Relaxed surfaces of Hf3Si2 (P4/mbm)

Miller indices refer to the conventional cell with roughly a = 7.0 Å, c = 3.7 Å. A slab's termination, or an adsorbate's site, needn't be the most stable one. Unless it was free, the lattice is the bulk crystal's, which may come from another functional.

A (201) slab with F added as an adsorbate (FHf24Si16), relaxed in r2SCAN with the first 20 atoms held:
41
Lattice="7.0014 0 0 0 10.127 0 0 0 23.838" pbc="T T F"
Si 4.419 3.239 6.197
Si 6.083 8.302 6.197
Hf 4.799 0.478 6.636
Hf 5.703 5.541 6.636
Hf 6.967 2.731 6.965
Hf 3.535 7.795 6.965
Si 2.614 2.06 7.33
Hf 2.33 4.809 7.333
Si 0.887 7.123 7.33
Hf 1.171 9.873 7.333
Si 6.147 0.872 8.827
Si 4.355 5.936 8.827
Hf 4.67 3.141 9.022
Hf 5.832 8.205 9.022
Hf 3.492 0.203 9.365
Hf 0.009 5.267 9.365
Hf 1.262 2.404 9.766
Hf 2.239 7.468 9.766
Si 2.634 4.717 10.056
Si 0.866 9.781 10.056
Si 6.141 3.446 11.279
Si 4.367 8.507 11.302
Hf 5.742 0.691 11.581
Hf 4.749 5.751 11.56
Hf 6.994 7.933 11.948
Hf 3.512 2.89 11.963
Hf 1.18 5.028 12.315
Hf 2.326 10.081 12.311
Si 0.86 2.237 12.511
Si 2.642 7.296 12.538
Si 6.12 6.084 13.928
Si 4.366 1.073 13.975
Hf 5.839 3.367 14.008
Hf 4.712 8.418 14.068
Hf 0.033 0.403 14.38
Hf 3.479 5.451 14.399
Hf 2.195 2.644 14.71
Hf 1.211 7.718 14.705
Si 0.93 4.957 15.143
Si 2.606 10.007 15.109
F 6.394 8.861 15.619
